Relaxed surfaces of Cs7AsTe2 (Cm)

Miller indices refer to the conventional cell with roughly a = 21.4 Å, b = 12.4 Å, c = 18.7 Å, beta = 124.5°. A slab's termination, or an adsorbate's site, needn't be the most stable one. Unless it was free, the lattice is the bulk crystal's, which may come from another functional.

A (010) slab (8 As, 56 Cs and 16 Te atoms), relaxed in r2SCAN+rVV10 with the first 20 atoms held:
80
Lattice="18.7446 0 0 6.6103 17.667 0 0 0 28.7258" pbc="T T F"
Cs 6.551 7.226 13.712
Cs 9.317 0.2 14.084
Cs 9.357 13.304 14.236
Te 18.667 2.316 14.308
Cs 3.129 4.425 14.339
Cs 15.751 8.897 14.277
As 6.564 10.894 14.305
Te 18.935 11.107 14.277
Cs 22.61 17.362 14.314
Cs 3.073 0.063 14.449
As 12.631 2.06 14.421
Te 6.258 2.274 14.449
Cs 9.646 4.464 14.373
Cs 9.932 8.529 14.411
Te 12.6 11.149 14.418
Cs 15.807 13.258 14.387
Cs 22.323 13.297 14.353
Cs 15.424 4.47 14.49
Cs 21.994 9.034 14.641
Cs 19.228 16.06 15.013
Cs 16.603 5.97 7.821
Cs 3.566 8.836 7.799
Cs 22.532 17.356 7.788
Cs 8.651 13.492 7.854
Cs 22.339 13.302 8.036
Cs 16.813 13.438 8.086
Te 17.804 2.649 8.404
Te 19.424 11.016 8.488
Cs 7.419 7.773 8.747
As 6.315 11.157 8.742
Cs 0.274 0.08 10.901
As 22.135 15.913 11.022
Cs 6.595 4.346 11.087
Te 9.829 15.331 11.093
Cs 12.353 0.009 11.226
Cs 19.164 4.642 11.205
Cs 12.43 8.534 11.228
Te 15.899 15.355 11.184
Cs 12.79 17.555 11.244
Cs 12.176 4.425 11.286
Te 15.583 6.464 11.321
Te 3.613 6.821 11.3
Cs 18.797 8.736 11.275
Cs 4.038 10.601 11.287
Cs 12.829 13.179 11.283
Cs 19.357 13.499 11.336
Cs 8.597 10.49 11.389
Cs 15.728 2.251 11.455
As 9.388 6.604 11.477
Cs 6.329 13.75 11.478
Cs 12.396 4.917 17.248
As 22.066 15.438 17.248
Cs 14.665 1.656 17.337
Cs 9.661 11.085 17.271
Cs 10.105 1.768 17.439
Cs 18.896 4.345 17.443
Cs 6.68 4.666 17.389
Cs 6.109 13.259 17.44
Te 9.516 15.297 17.404
Te 16.291 15.655 17.426
Te 3.222 6.521 17.542
Cs 18.857 8.721 17.481
Cs 6.286 8.843 17.5
Cs 13.097 13.476 17.521
Cs 25.107 17.368 17.498
Cs 12.73 17.569 17.451
Te 15.896 6.497 17.632
Cs 19.272 13.179 17.639
As 9.458 7.079 17.704
Cs 12.951 8.913 17.825
As 12.382 2.323 19.983
Cs 20.096 16.606 19.979
Te 6.747 2.182 20.238
Te 11.737 11.482 20.322
Cs 4.135 4.604 20.64
Cs 9.662 4.469 20.69
Cs 9.633 0.002 20.926
Cs 14.718 4.659 20.872
Cs 9.854 8.523 20.938
Cs 10.536 14.803 20.905

A (111) slab (8 As, 56 Cs and 16 Te atoms), relaxed in r2SCAN+rVV10 with the first 31 atoms held:
80
Lattice="12.3722 0 0 3.0121 22.2532 0 0 0 30.6657" pbc="T T F"
Cs 6.122 4.318 12.519
Cs 12.246 4.371 12.555
Cs 12.332 8.631 13.21
Cs 6.101 8.652 13.19
Cs 3.025 15.011 13.203
Te 3.024 11.046 13.253
Te 9.225 10.803 13.375
Cs 6.391 13.204 13.814
Cs 12.024 13.203 13.818
Cs 6.185 17.558 14.288
Cs 12.23 17.278 14.443
As 2.88 19.522 14.629
Cs 5.747 21.726 14.727
As 9.341 19.672 14.799
Cs 12.735 21.99 15.039
Cs 2.98 3.557 15.627
Cs 9.314 3.72 15.792
Te 6.019 5.979 15.943
Cs 6.203 0.883 16.147
Te 12.429 5.934 16.086
Cs 3.009 8.328 16.057
Cs 9.242 8.119 16.171
Cs 3.035 12.476 16.88
Cs 9.184 12.507 16.857
Te 12.356 14.683 17.238
Te 6.05 14.764 17.196
Cs 9.212 16.71 17.202
Cs 3.015 17.057 17.296
Cs 11.657 19.676 17.704
Cs 7.065 19.896 17.719
Cs 3.105 21.399 17.994
Cs 6.666 17.369 7.914
Cs 11.823 17.789 8.064
Cs 2.925 0.047 8.483
Cs 8.996 0.11 8.622
Te 2.738 20.144 8.664
Te 8.971 20.122 8.838
Cs 3.021 4.849 9.297
Cs 9.199 4.88 9.322
Cs 2.94 16.357 9.264
Te 6.123 6.987 9.832
Te 12.281 6.982 9.855
Cs 3.015 8.927 9.898
Cs 9.202 9.109 9.871
Cs 5.34 12.372 10.092
Cs 13.027 12.384 10.097
Cs 9.192 13.892 10.708
As 6.021 15.641 11.057
As 12.325 15.64 11.081
Cs 5.252 19.29 11.267
Cs 9.199 17.658 11.735
Cs 12.909 19.406 11.672
Cs 12.27 0.137 11.878
Te 3.028 2.079 11.867
Te 9.17 2.138 12
Cs 9.145 22.07 12.064
As 9.133 0.974 18.498
As 3.297 1.159 18.452
Cs 12.251 2.977 18.816
Cs 6.576 3.645 18.772
Cs 3.01 5.315 19.163
Cs 6.251 7.76 19.368
Cs 12.151 7.751 19.383
Te 3.038 9.768 19.558
Te 9.184 10.057 19.627
Cs 12.373 11.915 19.998
Cs 6.031 11.978 19.989
Cs 6.161 0.449 20.534
Cs 6.147 16.596 20.641
Te 9.229 18.823 20.597
Cs 12.274 16.544 20.681
Te 3.009 18.646 20.66
Cs 5.734 21.03 21.359
Cs 12.593 20.967 21.398
As 12.535 5.181 21.689
Cs 9.396 3.295 21.765
As 6.005 5.165 21.79
Cs 3.035 3.103 22.364
Cs 9.225 7.166 22.408
Cs 3.067 7.294 22.723

A (10-1) slab (8 As, 56 Cs and 16 Te atoms), relaxed in r2SCAN+rVV10 with the first 42 atoms held:
80
Lattice="12.366 0 0 0 18.8632 0 0 0 33.9164" pbc="T T F"
Cs 6.183 0.195 12.39
Cs 0 0.001 12.481
Cs 0 7.45 12.975
Te 6.183 11.589 13.18
Te 0 11.276 13.329
Cs 6.183 4.354 13.545
Cs 0 3.772 13.694
Cs 3.068 13.622 13.861
Cs 9.298 13.622 13.861
As 3.034 6.36 14.811
As 9.332 6.36 14.811
Cs 6.183 8.382 15.248
Cs 3.177 17.727 15.337
Cs 9.189 17.727 15.337
Te 0 0.835 16.109
Te 6.183 1.172 16.095
Cs 2.441 9.8 16.084
Cs 9.925 9.8 16.084
Cs 2.965 3.124 16.582
Cs 9.401 3.124 16.582
Cs 0 6.105 16.948
Cs 6.183 12.281 16.968
Cs 0 12.609 17.141
Cs 6.183 5.312 17.344
Te 3.177 14.541 17.545
Te 9.189 14.541 17.545
Cs 0 16.649 18.248
Cs 6.183 16.742 18.265
Cs 3.14 7.395 18.795
Cs 9.226 7.395 18.795
As 0 9.345 18.821
As 6.183 9.217 18.923
Cs 0 1.958 19.738
Cs 6.183 1.748 19.853
Cs 3.102 11.302 19.951
Cs 9.264 11.302 19.951
Te 3.146 4.005 20.375
Te 9.22 4.005 20.375
Cs 2.813 15.411 21.137
Cs 9.553 15.411 21.137
Cs 0 6.342 21.168
Cs 6.183 6.148 21.259
Cs 0 5.647 8.061
Cs 6.183 5.84 8.112
Cs 0 18.217 8.893
Te 3.013 7.976 8.951
Te 9.353 7.976 8.951
Cs 3.422 1.287 9.328
Cs 8.944 1.287 9.328
Cs 6.183 9.972 9.286
Cs 0 10.069 9.286
As 0 2.665 10.164
As 6.183 3.086 10.341
Cs 6.183 14.816 10.929
Cs 0 14.423 11.107
Cs 3.041 4.872 11.16
Cs 9.325 4.872 11.16
Te 2.957 16.716 11.448
Te 9.409 16.716 11.448
Cs 3.394 9.188 12.372
Cs 8.972 9.188 12.372
Cs 6.183 13.647 21.371
Te 6.183 17.433 22.16
Cs 6.183 10.064 22.309
Te 0 17.632 22.286
Cs 0 10.512 22.368
Cs 3.103 0.871 22.612
Cs 9.263 0.871 22.612
As 3.327 12.653 23.462
As 9.039 12.653 23.462
Cs 3.135 5.434 24.251
Cs 9.231 5.434 24.251
Cs 0 14.06 24.262
Te 0 7.405 24.651
Te 6.183 7.55 24.922
Cs 3.828 15.832 24.866
Cs 8.538 15.832 24.866
Cs 2.876 9.594 25.497
Cs 9.49 9.594 25.497
Cs 6.183 11.859 25.597

A (010) slab (12 As, 84 Cs and 24 Te atoms), relaxed in r2SCAN+rVV10 with the first 60 atoms held:
120
Lattice="18.7446 0 0 6.6103 17.667 0 0 0 34.9088" pbc="T T F"
Cs 6.551 7.226 13.712
Cs 9.317 0.2 14.084
Cs 9.357 13.304 14.236
Te 18.667 2.316 14.308
Cs 3.129 4.425 14.339
Cs 15.751 8.897 14.277
As 6.564 10.894 14.305
Te 18.935 11.107 14.277
Cs 22.61 17.362 14.314
Cs 3.073 0.063 14.449
As 12.631 2.06 14.421
Te 6.258 2.274 14.449
Cs 9.646 4.464 14.373
Cs 9.932 8.529 14.411
Te 12.6 11.149 14.418
Cs 15.807 13.258 14.387
Cs 22.323 13.297 14.353
Cs 15.424 4.47 14.49
Cs 21.994 9.034 14.641
Cs 19.228 16.06 15.013
Cs 14.722 1.55 17.454
Cs 10.53 1.682 17.454
Cs 18.788 4.456 17.454
Cs 6.509 4.593 17.454
Cs 12.491 4.875 17.454
Te 3.204 6.568 17.454
As 9.414 6.777 17.454
Te 15.782 6.78 17.454
Cs 6.265 8.847 17.454
Cs 12.677 8.833 17.454
Cs 18.855 8.886 17.454
Cs 9.304 10.987 17.454
Cs 19.234 13.059 17.454
Cs 6.081 13.216 17.454
Cs 12.902 13.446 17.454
Te 9.585 15.303 17.454
As 21.952 15.527 17.454
Te 16.13 15.643 17.454
Cs 25.201 17.516 17.454
Cs 12.771 17.627 17.454
Cs 19.228 16.06 19.895
Cs 21.994 9.034 20.267
Cs 15.424 4.47 20.419
Cs 3.073 0.063 20.46
As 12.631 2.06 20.488
Te 6.258 2.274 20.46
Cs 9.646 4.464 20.536
Cs 9.932 8.529 20.497
Te 12.6 11.149 20.491
Cs 15.807 13.258 20.522
Te 18.667 2.316 20.601
Cs 3.129 4.425 20.57
Cs 15.751 8.897 20.632
As 6.564 10.894 20.604
Te 18.935 11.107 20.632
Cs 22.323 13.297 20.556
Cs 22.61 17.362 20.594
Cs 9.357 13.304 20.673
Cs 9.317 0.2 20.824
Cs 6.551 7.226 21.196
Cs 16.625 5.943 7.819
Cs 3.57 8.811 7.817
Cs 22.543 17.301 7.835
Cs 8.665 13.502 7.862
Cs 22.322 13.27 8.042
Cs 16.778 13.385 8.111
Te 17.801 2.609 8.405
Te 19.41 10.984 8.479
Cs 7.5 7.81 8.66
As 6.323 11.167 8.729
Cs 0.263 0.075 10.932
Cs 6.612 4.389 11.08
Te 9.836 15.354 11.115
As 22.118 15.87 11.083
Cs 12.365 0.009 11.226
Cs 19.174 4.623 11.199
Cs 12.453 8.544 11.221
Te 15.899 15.361 11.2
Cs 12.791 17.581 11.228
Cs 12.152 4.435 11.297
Te 15.58 6.428 11.311
Te 3.598 6.813 11.293
Cs 18.792 8.716 11.29
Cs 4.07 10.581 11.294
Cs 12.819 13.187 11.283
Cs 19.34 13.469 11.325
As 9.4 6.65 11.434
Cs 8.605 10.476 11.388
Cs 15.728 2.281 11.452
Cs 6.346 13.737 11.471
Cs 6.346 13.737 23.437
Cs 15.728 2.281 23.457
As 9.4 6.65 23.475
Cs 8.605 10.476 23.521
Cs 12.152 4.435 23.612
Te 15.58 6.428 23.597
Te 3.598 6.813 23.616
Cs 18.792 8.716 23.619
Cs 4.07 10.581 23.614
Cs 12.819 13.187 23.626
Cs 19.34 13.469 23.584
Cs 12.365 0.009 23.683
Cs 19.174 4.623 23.71
Cs 12.453 8.544 23.688
Te 15.899 15.361 23.709
Cs 12.791 17.581 23.681
Cs 6.612 4.389 23.829
Te 9.836 15.354 23.794
As 22.118 15.87 23.826
Cs 0.263 0.075 23.976
Cs 7.5 7.81 26.249
As 6.323 11.167 26.18
Te 19.41 10.984 26.429
Te 17.801 2.609 26.504
Cs 16.778 13.385 26.798
Cs 22.322 13.27 26.866
Cs 8.665 13.502 27.047
Cs 16.625 5.943 27.09
Cs 3.57 8.811 27.092
Cs 22.543 17.301 27.074
